Relaxed structures from a DFT study of an O vacancy holding one H in amorphous In-Ga-Zn oxide (In:Ga:Zn = 5:1:6)

They can include metastable forms and reference structures, such as a clean host or a free molecule. Learned potentials proposed many of the starting structures, and made any amorphous part.

A periodic cell (Ga6HIn30O89Zn36, charge +1), relaxed in r2SCAN:
162
Lattice="12.7773 0 0 0 12.7773 0 0 0 12.7773" pbc="T T T"
O 1.11 6.566 0.043
O 12.564 4.009 0.088
In 1.978 4.638 0.095
Zn 5.06 8.673 0.076
O 7.662 0.242 0.314
Zn 4.252 12.038 0.32
In 8.422 5.147 0.644
In 1.048 8.592 0.586
Zn 9.054 11.602 0.641
O 4.268 4.118 0.862
O 7.914 7.103 0.899
O 9.194 9.743 0.886
Zn 5.001 2.337 1.103
O 10.486 5.519 1.365
O 2.583 12.563 1.367
O 9.918 2.109 1.538
Zn 11.861 12.582 1.472
O 12.587 10.73 1.658
O 6.733 2.356 1.811
In 11.474 3.388 1.772
In 11.018 9.335 1.814
In 1.96 1.863 1.885
O 5.495 8.817 1.958
O 5.393 11.985 1.994
Zn 6.855 0.451 2.111
O 12.69 1.568 2.211
O 1.982 4.195 2.189
H 7.447 4.837 2.237
O 10.121 12.12 2.244
In 6.446 7.019 2.359
O 1.919 8.911 2.425
Ga 3.76 4.741 2.579
O 4.501 6.386 2.596
O 12.252 7.601 2.699
O 3.853 1.859 2.79
Zn 3.717 8.284 2.776
Ga 11.177 6.146 3.03
Zn 5.934 10.372 3.042
Zn 1.146 10.701 3.044
Zn 9.775 1.083 3.184
Zn 7.456 3.147 3.295
In 3.685 12.363 3.295
O 11.952 4.515 3.423
O 8.018 0.311 3.719
O 10.212 9.537 3.741
O 4.082 10.335 3.816
Zn 9.043 11.234 3.752
Zn 1.026 4.308 3.935
O 9.14 3.559 4.038
Zn 0.034 1.087 4.143
O 1.53 12.439 4.062
O 7.307 6.927 4.22
O 7.443 10.088 4.197
O 3.829 4.228 4.345
O 9.968 6.646 4.294
Zn 8.728 8.351 4.277
In 0.897 7.85 4.376
O 1.317 2.487 4.548
Zn 8.541 5.356 4.48
Ga 4.453 2.445 4.578
O 3.086 7.691 4.623
O 4.956 0.512 4.75
O 10.974 1.16 4.822
O 0.605 9.975 4.807
O 6.298 2.824 4.932
O 1.274 5.793 5.162
In 7.007 0.812 5.46
In 11.317 9.798 5.527
In 3.753 9.393 5.651
In 10.205 3.035 5.751
In 3.352 5.858 5.793
O 9.519 11.18 5.785
O 12.116 7.921 5.917
In 1.23 11.639 6.086
Ga 1.942 2.3 6.246
Zn 10.709 6.625 6.155
O 3.753 2.221 6.342
O 8.088 5.119 6.377
O 5.36 5.739 6.44
In 6.902 7.065 6.406
O 8.564 8.389 6.351
In 7.527 10.282 6.374
O 3.186 11.2 6.427
Zn 6.487 3.993 6.493
O 11.147 4.725 6.456
Zn 4.368 12.688 6.505
O 8.526 1.636 6.634
Zn 0.221 5.213 6.714
O 5.592 8.841 6.669
O 6.439 12.039 6.807
In 10.392 12.775 6.761
O 12.052 11.309 6.918
O 1.269 0.776 7.116
O 2.677 8.166 7.221
O 1.023 3.495 7.297
O 10.836 1.965 7.521
O 3.212 5.026 7.739
Zn 8.91 5.348 8.123
O 10.238 6.814 8.074
Zn 4.472 2.353 8.307
O 4.373 0.368 8.416
In 12.596 2.25 8.415
O 5.988 3.518 8.35
Zn 5.003 5.21 8.421
O 0.699 6.126 8.45
In 4.402 8.407 8.447
Ga 1.385 7.875 8.541
O 7.973 10.139 8.472
In 8.856 1.839 8.745
O 7.488 6.778 8.66
In 8.918 8.301 8.659
Zn 12.617 10.469 8.699
Zn 5.779 11.805 8.669
O 9.716 12.732 8.847
O 1.664 10.996 8.854
In 2.279 0.216 9.037
In 1.932 4.375 9.211
O 12.542 8.535 9.224
O 9.032 3.838 9.276
Zn 11.755 6.622 9.258
O 4.718 10.249 9.323
O 2.888 2.347 9.525
O 4.874 6.744 9.574
O 0.33 0.84 9.828
O 2.616 8.3 9.901
O 0.054 3.655 9.976
O 11.255 10.783 10.016
In 8.973 11.107 10.03
Zn 6.624 6.893 10.445
O 6.834 11.871 10.413
O 7.636 1.819 10.637
Zn 7.527 3.811 10.623
Zn 10.559 4.016 10.639
In 2.846 10.353 10.561
O 9.38 8.967 10.656
In 11.42 12.715 10.679
O 10.938 5.891 10.824
Zn 3.274 6.832 10.91
Zn 5.958 10.179 10.853
O 10.812 2.042 11.006
O 2.849 4.955 11.012
Zn 11.39 9.107 10.982
O 2.739 12.498 11.125
Zn 3.351 1.628 11.308
O 6.636 8.538 11.512
Ga 6.631 0.536 11.556
In 0.167 2.278 11.607
O 6.727 5.252 11.575
O 9.64 12.312 11.689
O 1.393 10.104 12.037
O 9.046 3.785 12.088
O 4.436 10.383 12.128
O 5.002 1.091 12.277
In 9.199 1.682 12.398
Zn 8.384 8.555 12.407
O 12.567 0.289 12.478
Zn 5.053 5.397 12.454
O 2.069 2.434 12.589
In 11.857 6.154 12.621
O 4.133 7.046 12.594
Zn 1.397 11.944 12.629
O 11.736 8.346 12.731

A periodic cell (Ga6HIn30O89Zn36, charge +1), relaxed in HSE06:
162
Lattice="12.7773 0 0 0 12.7773 0 0 0 12.7773" pbc="T T T"
O 12.569 4.004 0.076
In 1.967 4.635 0.087
O 1.104 6.556 0.082
Zn 5.078 8.677 0.077
O 7.682 0.253 0.31
Zn 4.273 12.034 0.332
In 1.059 8.582 0.58
Zn 9.083 11.6 0.631
In 8.443 5.15 0.665
O 4.275 4.107 0.859
O 7.885 7.088 0.891
O 9.232 9.738 0.874
Zn 5.016 2.332 1.102
O 10.495 5.539 1.347
O 2.601 12.569 1.369
O 9.946 2.119 1.534
Zn 11.872 12.582 1.476
O 12.578 10.733 1.677
O 6.733 2.351 1.83
In 11.504 3.382 1.752
In 11.035 9.329 1.822
In 1.975 1.855 1.858
O 5.481 8.806 1.973
O 5.401 11.987 2.01
Zn 6.871 0.447 2.112
O 12.717 1.573 2.205
O 1.991 4.184 2.172
H 7.473 4.842 2.238
O 10.117 12.136 2.243
In 6.444 7.024 2.366
O 1.916 8.892 2.414
Ga 3.764 4.726 2.57
O 4.511 6.367 2.585
O 12.245 7.603 2.716
O 3.842 1.857 2.797
Zn 3.704 8.251 2.779
Ga 11.173 6.145 3.021
Zn 1.158 10.682 3.042
Zn 5.914 10.361 3.062
Zn 9.777 1.092 3.185
Zn 7.45 3.113 3.329
In 3.693 12.369 3.297
O 11.956 4.517 3.385
O 8.018 0.33 3.738
O 10.219 9.541 3.741
O 4.067 10.348 3.832
Zn 9.051 11.24 3.758
Zn 1.024 4.304 3.918
Zn 0.047 1.097 4.134
O 9.122 3.552 4.079
O 1.536 12.432 4.062
O 7.299 6.936 4.215
O 7.446 10.105 4.205
O 3.83 4.225 4.334
O 9.964 6.643 4.281
Zn 8.73 8.356 4.288
In 0.883 7.843 4.386
Zn 8.542 5.362 4.502
Ga 4.441 2.439 4.585
O 1.301 2.499 4.573
O 3.066 7.686 4.633
O 4.947 0.511 4.76
O 10.981 1.163 4.824
O 0.61 9.966 4.806
O 6.282 2.81 4.954
O 1.268 5.789 5.153
In 7.004 0.813 5.474
In 11.331 9.806 5.512
In 3.737 9.384 5.649
In 10.223 3.02 5.749
In 3.339 5.843 5.78
O 9.538 11.182 5.788
O 12.097 7.93 5.902
In 1.228 11.641 6.067
Zn 10.702 6.623 6.151
O 3.734 2.228 6.335
Ga 1.929 2.293 6.259
O 8.528 8.393 6.349
O 11.149 4.72 6.422
O 8.051 5.154 6.386
O 5.333 5.76 6.429
In 6.874 7.08 6.397
In 7.544 10.294 6.37
O 3.163 11.179 6.429
Zn 6.463 4.012 6.496
Zn 4.362 12.651 6.5
O 8.526 1.623 6.648
Zn 0.226 5.198 6.716
O 5.562 8.839 6.67
O 6.443 12.032 6.802
In 10.397 12.772 6.764
O 12.062 11.307 6.901
O 1.273 0.761 7.119
O 2.658 8.191 7.234
O 1.009 3.477 7.314
O 10.846 1.956 7.511
O 3.177 5.037 7.726
Zn 8.871 5.36 8.134
O 10.215 6.819 8.07
Zn 4.454 2.345 8.29
O 5.952 3.532 8.341
O 4.361 0.359 8.402
In 12.591 2.236 8.424
Zn 4.969 5.222 8.405
O 0.689 6.127 8.45
In 4.377 8.42 8.441
O 8.018 10.155 8.451
Ga 1.381 7.869 8.556
In 8.867 1.84 8.741
O 7.475 6.8 8.664
In 8.902 8.303 8.654
Zn 12.625 10.476 8.699
Zn 5.771 11.808 8.673
O 9.728 12.744 8.841
O 1.669 11.003 8.889
In 2.275 0.212 9.039
In 1.917 4.369 9.205
Zn 11.74 6.631 9.242
O 12.54 8.539 9.223
O 9.035 3.832 9.272
O 4.718 10.242 9.326
O 2.883 2.34 9.523
O 4.863 6.763 9.552
O 0.322 0.836 9.828
O 2.608 8.303 9.91
O 0.054 3.634 9.97
O 11.27 10.803 10.024
In 8.999 11.114 10.012
Zn 6.602 6.896 10.448
O 6.848 11.872 10.406
O 7.653 1.816 10.632
Zn 7.534 3.806 10.635
Zn 10.55 4.018 10.649
O 9.385 8.979 10.635
In 2.852 10.352 10.568
In 11.426 12.72 10.7
O 10.964 5.888 10.829
Zn 3.289 6.827 10.903
Zn 5.959 10.186 10.85
O 10.821 2.042 11.035
O 2.796 4.967 11.002
Zn 11.386 9.112 10.977
O 2.743 12.497 11.117
Zn 3.36 1.618 11.304
O 6.649 8.55 11.511
Ga 6.655 0.534 11.551
In 0.175 2.276 11.598
O 6.72 5.251 11.56
O 9.64 12.315 11.675
O 9.035 3.787 12.103
O 1.433 10.098 12.066
O 4.446 10.388 12.126
O 5.024 1.084 12.269
In 9.208 1.69 12.406
Zn 8.389 8.557 12.41
O 12.579 0.291 12.478
Zn 5.072 5.398 12.478
O 2.068 2.433 12.579
In 11.866 6.163 12.617
O 4.155 7.048 12.579
Zn 1.415 11.95 12.62
O 11.758 8.35 12.733

A periodic cell (Ga6HIn30O89Zn36, net moment 1 μB), relaxed in r2SCAN:
162
Lattice="12.7773 0 0 0 12.7773 0 0 0 12.7773" pbc="T T T"
O 1.103 6.708 0.029
O 12.374 4.111 0.108
Zn 5.138 8.616 0.07
In 1.727 4.601 0.152
O 7.633 0.192 0.283
In 7.585 5.047 0.303
Zn 4.264 12.033 0.322
Zn 8.867 11.418 0.496
In 0.883 8.771 0.818
O 8.988 9.517 0.764
O 4.308 4.149 0.878
Zn 5.054 2.391 1.062
Zn 11.685 0.025 1.445
O 10.221 1.74 1.438
O 10.369 5.893 1.351
O 2.624 12.503 1.375
In 10.836 3.728 1.585
O 12.662 10.764 1.608
O 6.845 2.426 1.716
In 10.865 9.646 1.726
In 1.962 1.8 1.887
O 5.623 8.662 1.973
O 5.466 11.945 1.99
Zn 6.88 0.481 2.084
O 10.085 11.784 2.057
O 1.942 4.157 2.189
O 12.774 1.432 2.278
In 6.287 6.729 2.372
Ga 3.7 4.699 2.539
O 1.998 9.024 2.532
O 3.907 1.812 2.741
O 12.386 7.718 2.674
O 4.322 6.382 2.824
H 7.469 4.886 2.858
Zn 3.774 8.361 2.872
Ga 11.225 6.335 2.962
Zn 6.023 10.296 2.985
Zn 1.133 10.832 3.071
O 11.874 4.617 3.172
Zn 9.789 1.28 3.29
Zn 7.446 3.192 3.302
In 3.757 12.293 3.296
O 8.092 0.334 3.658
O 10.238 9.51 3.721
Zn 9.077 11.271 3.732
O 9.339 3.33 3.765
Zn 0.833 4.287 3.853
O 4.229 10.273 3.868
O 1.659 12.481 4.101
Zn 0.047 1.133 4.164
O 7.294 6.969 4.199
Zn 8.743 8.355 4.225
O 7.498 10.109 4.192
O 3.922 4.14 4.291
Zn 8.556 5.315 4.313
O 9.961 6.628 4.261
In 0.973 7.913 4.371
Ga 4.518 2.373 4.521
O 1.312 2.546 4.572
O 5.046 0.479 4.716
O 3.131 7.748 4.755
O 0.607 10.05 4.816
O 11.013 1.154 4.886
O 6.372 2.753 4.901
O 1.355 5.78 5.035
In 7.111 0.77 5.462
In 11.343 9.835 5.504
In 3.462 5.791 5.629
In 10.109 3.118 5.798
In 3.811 9.435 5.772
O 9.553 11.212 5.759
O 12.151 7.944 5.865
Zn 10.828 6.561 6.057
In 1.252 11.697 6.091
Ga 1.997 2.318 6.227
O 8.435 4.651 6.198
O 3.817 2.179 6.307
O 11.364 4.699 6.278
O 5.54 5.626 6.313
In 6.857 7.18 6.325
O 8.595 8.398 6.292
In 7.587 10.319 6.349
Zn 6.629 3.926 6.435
O 3.21 11.267 6.417
Zn 4.409 12.73 6.493
O 8.65 1.583 6.602
Zn 0.403 5.225 6.656
In 10.375 0.088 6.751
O 5.614 8.846 6.768
O 6.448 12.034 6.802
O 12.067 11.363 6.904
O 1.323 0.821 7.141
O 1.188 3.541 7.326
O 2.768 8.309 7.356
O 10.888 2.11 7.6
O 3.306 5.127 7.658
Zn 8.913 5.314 7.987
O 10.283 6.729 7.967
Zn 4.462 2.318 8.266
O 5.99 3.506 8.302
Zn 5.093 5.301 8.299
O 4.38 0.354 8.431
In 12.694 2.357 8.436
O 0.817 6.155 8.404
O 7.516 6.72 8.428
O 7.994 10.114 8.417
In 8.966 8.257 8.523
Ga 1.453 7.919 8.579
In 4.452 8.322 8.637
Zn 12.665 10.505 8.638
Zn 5.774 11.764 8.659
O 9.78 12.732 8.817
O 1.708 11.011 8.896
In 2.282 0.24 9.083
In 9.317 1.954 9.096
Zn 11.834 6.579 9.114
In 2.082 4.452 9.223
O 12.577 8.548 9.162
O 8.829 3.984 9.391
O 4.731 10.228 9.374
O 3.002 2.425 9.568
O 5.062 6.642 9.639
O 0.332 0.888 9.825
In 9.023 11.091 9.94
Zn 6.93 3.55 10.028
O 0.264 3.701 9.999
O 2.635 8.265 10.012
O 11.334 10.794 9.974
O 9.495 8.972 10.442
O 6.843 11.861 10.379
Zn 6.798 6.78 10.457
In 2.87 10.371 10.618
O 7.666 1.812 10.687
In 11.462 12.677 10.699
O 11.093 6.073 10.764
O 10.669 1.952 10.879
Zn 11.488 9.085 10.877
Zn 6.005 10.175 10.897
Zn 9.624 4.903 10.969
O 2.758 5.093 11.145
O 2.729 12.514 11.165
Zn 3.281 1.653 11.375
Ga 6.606 0.513 11.525
O 6.278 4.605 11.462
Zn 2.617 7.098 11.493
O 6.672 8.525 11.514
In 12.755 2.39 11.609
O 8.359 6.401 11.641
O 9.626 12.209 11.655
Zn 4.59 5.298 12.004
Zn 8.578 8.332 12.098
O 1.422 10.085 12.087
O 4.476 10.364 12.169
O 4.998 1.093 12.275
In 9.154 1.649 12.397
O 12.541 0.35 12.466
O 1.95 2.454 12.595
O 9.199 3.8 12.639
In 11.787 6.333 12.64
O 4.118 7.042 12.671
O 11.677 8.504 12.728
Zn 1.329 11.935 12.693

A periodic cell (Ga6HIn30O89Zn36, net moment 1 μB), relaxed in HSE06:
162
Lattice="12.7773 0 0 0 12.7773 0 0 0 12.7773" pbc="T T T"
O 1.111 6.71 0.033
O 12.386 4.102 0.083
In 1.711 4.598 0.149
Zn 5.162 8.607 0.074
O 7.658 0.195 0.279
In 7.581 5.07 0.274
Zn 4.29 12.019 0.337
Zn 8.899 11.418 0.479
In 0.89 8.778 0.819
O 9.017 9.515 0.75
O 4.324 4.132 0.898
Zn 5.062 2.374 1.068
O 10.409 5.909 1.326
O 2.648 12.502 1.378
Zn 11.701 0.016 1.455
O 10.224 1.782 1.46
In 10.85 3.758 1.535
O 12.663 10.745 1.619
O 6.843 2.395 1.729
In 10.869 9.655 1.725
In 1.974 1.784 1.874
O 5.631 8.636 1.985
O 10.1 11.782 2.042
O 5.474 11.935 2.008
Zn 6.9 0.461 2.087
O 1.941 4.158 2.175
O 0.028 1.405 2.276
In 6.275 6.715 2.419
Ga 3.693 4.689 2.542
O 2.001 9.014 2.521
H 7.404 4.906 2.74
O 12.41 7.692 2.688
O 3.892 1.812 2.753
O 4.315 6.37 2.816
Zn 3.763 8.342 2.873
Ga 11.234 6.328 2.955
Zn 6.015 10.273 3.003
O 11.861 4.601 3.148
Zn 1.148 10.813 3.072
Zn 9.768 1.35 3.318
Zn 7.4 3.204 3.305
In 3.767 12.288 3.301
O 8.105 0.334 3.664
O 10.255 9.516 3.715
Zn 9.094 11.278 3.728
O 9.278 3.372 3.816
Zn 0.825 4.289 3.839
O 4.221 10.267 3.877
O 1.677 12.469 4.098
Zn 0.04 1.161 4.162
O 9.972 6.642 4.245
O 7.302 6.941 4.216
Zn 8.752 8.356 4.236
O 7.512 10.111 4.192
O 3.908 4.143 4.295
Zn 8.587 5.314 4.352
In 0.963 7.903 4.379
Ga 4.496 2.372 4.529
O 1.297 2.557 4.59
O 5.037 0.48 4.72
O 3.108 7.731 4.764
O 0.62 10.041 4.817
O 11.012 1.182 4.897
O 6.344 2.755 4.913
O 1.338 5.769 5.047
In 7.102 0.777 5.446
In 11.363 9.851 5.486
In 3.435 5.776 5.64
In 10.08 3.124 5.826
In 3.792 9.417 5.767
O 9.577 11.211 5.757
O 12.14 7.963 5.856
Zn 10.825 6.576 6.056
In 1.255 11.701 6.071
Ga 1.981 2.313 6.237
O 8.414 4.652 6.234
O 3.794 2.176 6.301
O 11.339 4.707 6.268
O 5.511 5.648 6.318
In 6.832 7.192 6.331
O 8.562 8.401 6.292
In 7.615 10.338 6.335
Zn 6.603 3.943 6.44
O 3.194 11.241 6.413
O 8.659 1.565 6.55
Zn 4.404 12.697 6.485
In 10.354 0.105 6.742
Zn 0.385 5.201 6.669
O 5.584 8.838 6.763
O 6.46 12.033 6.783
O 12.08 11.372 6.881
O 1.325 0.807 7.144
O 1.158 3.517 7.34
O 2.758 8.302 7.365
O 10.871 2.124 7.628
O 3.279 5.087 7.655
Zn 8.904 5.327 8.005
O 10.27 6.749 7.968
Zn 4.445 2.314 8.252
O 5.968 3.513 8.314
Zn 5.06 5.303 8.298
O 4.373 0.348 8.413
In 12.689 2.323 8.441
O 0.811 6.148 8.418
O 7.514 6.741 8.425
O 8.024 10.131 8.393
In 8.952 8.267 8.511
Ga 1.455 7.906 8.591
In 4.437 8.345 8.626
Zn 12.675 10.518 8.624
Zn 5.776 11.772 8.654
O 9.765 12.752 8.8
O 1.716 11.012 8.919
In 2.283 0.23 9.081
Zn 11.823 6.606 9.109
In 9.361 1.961 9.163
In 2.063 4.432 9.229
O 12.586 8.557 9.155
O 8.841 3.981 9.405
O 4.728 10.231 9.375
O 2.995 2.409 9.568
O 5.055 6.671 9.603
O 0.321 0.867 9.825
In 9.041 11.104 9.911
Zn 6.936 3.548 10.025
O 0.266 3.66 9.996
O 2.63 8.268 10.018
O 11.344 10.814 9.961
Zn 6.777 6.807 10.45
O 9.501 8.989 10.414
O 6.848 11.869 10.373
In 2.873 10.368 10.623
O 7.686 1.821 10.707
In 11.472 12.666 10.732
O 11.116 6.074 10.77
O 10.676 1.934 10.926
Zn 11.489 9.101 10.863
Zn 5.996 10.189 10.894
Zn 9.627 4.929 10.974
O 2.744 5.074 11.151
O 2.733 12.511 11.152
Zn 3.29 1.638 11.373
Ga 6.631 0.512 11.525
O 6.277 4.614 11.457
Zn 2.639 7.084 11.49
O 6.682 8.544 11.506
In 12.775 2.373 11.608
O 8.354 6.41 11.63
O 9.624 12.199 11.627
Zn 4.58 5.269 12.031
Zn 8.586 8.347 12.075
O 1.451 10.084 12.105
O 4.482 10.358 12.17
O 5.017 1.078 12.27
In 9.152 1.668 12.432
O 12.557 0.344 12.471
O 1.957 2.45 12.599
O 9.189 3.816 12.649
In 11.811 6.362 12.628
O 4.144 7.035 12.651
O 11.698 8.519 12.723
Zn 1.358 11.938 12.688

A periodic cell (Ga6HIn30O89Zn36, charge -1), relaxed in r2SCAN:
162
Lattice="12.7773 0 0 0 12.7773 0 0 0 12.7773" pbc="T T T"
O 1.103 6.698 0.029
O 12.366 4.102 0.146
Zn 5.136 8.622 0.077
In 1.734 4.598 0.154
O 7.641 0.213 0.284
In 7.669 5.264 0.316
Zn 4.276 12.039 0.324
Zn 8.894 11.451 0.494
O 9.013 9.541 0.735
In 0.885 8.761 0.805
O 4.277 4.112 0.854
Zn 5.101 2.396 1.088
O 10.335 5.895 1.347
Zn 11.685 0.047 1.417
O 10.258 1.707 1.36
O 2.626 12.507 1.364
In 10.785 3.714 1.631
O 12.675 10.733 1.608
In 10.873 9.631 1.729
O 6.844 2.382 1.818
In 1.975 1.811 1.88
O 5.589 8.673 1.974
O 5.468 11.934 1.986
Zn 6.89 0.457 2.109
O 10.107 11.791 2.064
O 1.956 4.157 2.195
O 0.016 1.421 2.275
In 6.332 6.724 2.284
Ga 3.728 4.688 2.534
O 1.986 8.965 2.537
O 12.328 7.729 2.676
O 3.907 1.797 2.752
O 4.363 6.358 2.824
Zn 3.781 8.315 2.863
Ga 11.169 6.34 2.968
Zn 6.001 10.277 2.998
Zn 1.136 10.798 3.077
Zn 9.812 1.215 3.242
O 11.877 4.647 3.162
In 3.757 12.297 3.287
Zn 7.5 3.211 3.356
H 7.171 4.807 3.463
O 8.11 0.291 3.675
O 9.444 3.17 3.681
O 10.225 9.513 3.723
Zn 9.086 11.27 3.748
Zn 0.825 4.279 3.841
O 4.191 10.278 3.859
O 1.657 12.453 4.099
Zn 0.069 1.093 4.157
O 7.208 7.146 4.188
Zn 8.709 8.402 4.221
O 7.475 10.167 4.216
O 3.937 4.111 4.286
O 9.894 6.609 4.266
Zn 8.39 5.427 4.382
In 0.967 7.886 4.353
Ga 4.543 2.349 4.531
O 1.294 2.541 4.577
O 5.043 0.447 4.719
O 3.138 7.732 4.754
O 0.613 10.023 4.824
O 11.047 1.076 4.879
O 6.38 2.688 4.971
O 1.369 5.768 5.02
In 7.13 0.746 5.471
In 11.343 9.812 5.511
In 3.488 5.771 5.599
In 10.137 3.107 5.725
O 12.134 7.91 5.839
In 3.786 9.439 5.753
O 9.57 11.189 5.785
Zn 10.805 6.53 6.044
In 1.255 11.688 6.094
Ga 1.993 2.312 6.226
O 8.468 4.603 6.194
O 3.812 2.167 6.31
O 11.388 4.687 6.251
O 5.562 5.619 6.297
In 6.814 7.231 6.311
O 8.589 8.414 6.304
Zn 6.644 3.914 6.444
In 7.592 10.336 6.367
O 3.209 11.264 6.439
Zn 4.408 12.728 6.498
O 8.672 1.564 6.621
Zn 0.419 5.224 6.645
In 10.412 0.08 6.738
O 5.584 8.879 6.772
O 6.453 12.043 6.829
O 12.082 11.337 6.909
O 1.324 0.813 7.137
O 1.201 3.542 7.333
O 2.739 8.339 7.35
O 10.907 2.117 7.566
O 3.317 5.138 7.643
Zn 8.896 5.307 7.972
O 10.275 6.716 7.962
Zn 4.476 2.323 8.264
O 5.994 3.518 8.319
Zn 5.108 5.317 8.288
O 4.38 0.36 8.436
In 12.683 2.388 8.448
O 0.82 6.154 8.393
O 7.498 6.71 8.384
O 7.968 10.107 8.437
In 8.946 8.242 8.522
Ga 1.444 7.919 8.576
In 4.429 8.348 8.623
Zn 12.676 10.509 8.649
Zn 5.769 11.772 8.676
O 9.804 12.73 8.807
O 1.713 11.021 8.909
In 9.29 1.953 9.02
In 2.279 0.255 9.083
Zn 11.83 6.575 9.102
In 2.103 4.458 9.22
O 12.566 8.547 9.15
O 8.83 3.975 9.37
O 4.728 10.238 9.385
O 3.018 2.434 9.57
O 5.055 6.677 9.606
O 0.331 0.904 9.814
In 9.03 11.093 9.93
O 0.288 3.71 10.013
O 2.618 8.27 10.012
O 11.358 10.806 9.99
Zn 6.937 3.584 10.059
O 9.517 8.99 10.412
O 6.841 11.86 10.389
Zn 6.786 6.751 10.457
In 2.875 10.381 10.623
O 7.647 1.819 10.665
In 11.448 12.706 10.676
O 10.659 1.979 10.84
O 11.161 6.009 10.756
Zn 9.645 4.889 10.942
Zn 11.5 9.089 10.875
Zn 6.013 10.165 10.899
O 2.776 5.091 11.146
O 2.734 12.527 11.162
Zn 3.287 1.665 11.381
O 6.332 4.75 11.423
Ga 6.61 0.515 11.53
O 8.45 6.453 11.523
Zn 2.626 7.089 11.483
O 6.675 8.517 11.523
In 12.733 2.406 11.623
O 9.618 12.224 11.631
Zn 4.614 5.298 12.036
Zn 8.597 8.354 12.068
O 1.429 10.09 12.091
O 4.478 10.372 12.166
O 5.005 1.107 12.28
O 12.543 0.348 12.445
In 9.137 1.701 12.363
O 1.939 2.454 12.589
O 9.168 3.841 12.636
In 11.782 6.307 12.65
O 4.109 7.048 12.673
O 11.681 8.485 12.715
Zn 1.333 11.946 12.684

A periodic cell (Ga6HIn30O89Zn36, charge -1), relaxed in HSE06:
162
Lattice="12.7773 0 0 0 12.7773 0 0 0 12.7773" pbc="T T T"
O 1.107 6.699 0.033
O 12.375 4.093 0.12
Zn 5.153 8.616 0.078
In 1.716 4.595 0.152
O 7.668 0.225 0.281
In 7.65 5.285 0.297
Zn 4.298 12.027 0.339
Zn 8.924 11.455 0.477
O 9.039 9.543 0.722
In 0.887 8.766 0.809
O 4.296 4.097 0.871
Zn 5.108 2.379 1.098
O 10.377 5.906 1.326
Zn 11.689 0.059 1.424
O 10.258 1.746 1.384
O 2.647 12.508 1.369
In 10.801 3.744 1.586
O 12.68 10.709 1.616
In 10.877 9.643 1.726
O 6.841 2.363 1.836
In 1.987 1.8 1.866
O 5.591 8.654 1.981
O 10.123 11.791 2.05
O 5.476 11.93 2.002
Zn 6.911 0.443 2.114
O 1.961 4.157 2.179
O 0.046 1.404 2.272
In 6.332 6.712 2.305
Ga 3.727 4.68 2.536
O 1.988 8.948 2.531
O 12.348 7.706 2.69
O 3.892 1.795 2.763
O 4.366 6.346 2.812
Zn 3.774 8.289 2.861
Ga 11.179 6.332 2.964
Zn 5.992 10.258 3.014
O 11.87 4.632 3.139
Zn 1.15 10.776 3.08
Zn 9.804 1.274 3.278
In 3.765 12.294 3.291
Zn 7.472 3.209 3.372
H 7.15 4.818 3.461
O 8.123 0.292 3.684
O 9.409 3.201 3.736
O 10.239 9.518 3.715
Zn 9.102 11.276 3.743
Zn 0.824 4.278 3.828
O 4.182 10.277 3.868
O 1.667 12.441 4.099
Zn 0.074 1.106 4.154
O 9.898 6.611 4.248
O 7.209 7.137 4.193
Zn 8.716 8.402 4.228
O 7.488 10.171 4.215
O 3.925 4.113 4.289
Zn 8.405 5.415 4.387
In 0.959 7.875 4.358
Ga 4.524 2.346 4.54
O 1.286 2.549 4.593
O 5.033 0.447 4.722
O 3.118 7.713 4.763
O 0.626 10.012 4.827
O 11.057 1.088 4.892
O 6.356 2.684 4.989
O 1.355 5.758 5.031
In 7.126 0.754 5.462
In 11.362 9.823 5.492
In 3.463 5.755 5.611
In 3.767 9.421 5.745
In 10.111 3.114 5.757
O 12.121 7.923 5.825
O 9.595 11.187 5.782
Zn 10.796 6.542 6.038
In 1.257 11.688 6.077
Ga 1.979 2.306 6.234
O 8.445 4.612 6.21
O 11.365 4.693 6.248
O 3.791 2.162 6.305
O 5.534 5.642 6.3
In 6.79 7.245 6.304
O 8.558 8.419 6.302
Zn 6.618 3.935 6.445
In 7.621 10.355 6.351
O 3.193 11.239 6.433
Zn 4.403 12.697 6.49
O 8.687 1.55 6.579
In 10.397 0.094 6.729
Zn 0.402 5.203 6.656
O 5.553 8.872 6.765
O 6.466 12.043 6.811
O 12.094 11.341 6.889
O 1.326 0.801 7.142
O 1.176 3.52 7.344
O 2.728 8.335 7.358
O 10.896 2.128 7.593
O 3.293 5.1 7.642
Zn 8.884 5.321 7.979
O 10.26 6.737 7.96
Zn 4.458 2.32 8.25
O 5.973 3.527 8.325
Zn 5.079 5.325 8.284
O 4.373 0.355 8.419
In 12.685 2.35 8.449
O 0.814 6.147 8.408
O 7.492 6.729 8.376
O 7.992 10.126 8.413
In 8.926 8.251 8.508
Ga 1.445 7.906 8.589
In 4.413 8.372 8.611
Zn 12.685 10.518 8.637
Zn 5.772 11.779 8.67
O 9.795 12.746 8.792
O 1.721 11.023 8.932
In 2.281 0.244 9.084
In 9.335 1.96 9.081
Zn 11.816 6.597 9.096
O 12.573 8.553 9.144
In 2.085 4.438 9.225
O 8.842 3.974 9.376
O 4.723 10.242 9.385
O 3.009 2.418 9.57
O 5.044 6.707 9.573
O 0.321 0.882 9.816
In 9.048 11.102 9.901
Zn 6.943 3.586 10.05
O 0.288 3.67 10.007
O 2.613 8.275 10.017
O 11.365 10.822 9.978
O 9.517 9.002 10.383
O 6.846 11.869 10.383
Zn 6.763 6.769 10.454
In 2.876 10.378 10.63
O 7.667 1.832 10.685
In 11.454 12.695 10.705
O 11.174 6.013 10.761
O 10.663 1.961 10.881
Zn 9.64 4.915 10.95
Zn 11.495 9.1 10.861
Zn 6.004 10.178 10.894
O 2.759 5.073 11.152
O 2.735 12.524 11.154
Zn 3.295 1.65 11.381
O 6.33 4.767 11.408
Ga 6.635 0.517 11.53
O 8.444 6.462 11.521
Zn 2.642 7.076 11.479
O 6.681 8.533 11.514
In 12.752 2.391 11.619
O 9.614 12.211 11.604
Zn 8.601 8.369 12.046
Zn 4.606 5.274 12.058
O 1.458 10.087 12.112
O 4.483 10.369 12.165
O 5.025 1.094 12.276
O 12.553 0.345 12.449
In 9.136 1.725 12.393
O 1.945 2.451 12.592
O 9.155 3.857 12.649
In 11.802 6.333 12.637
O 4.13 7.043 12.653
O 11.698 8.497 12.709
Zn 1.355 11.946 12.686
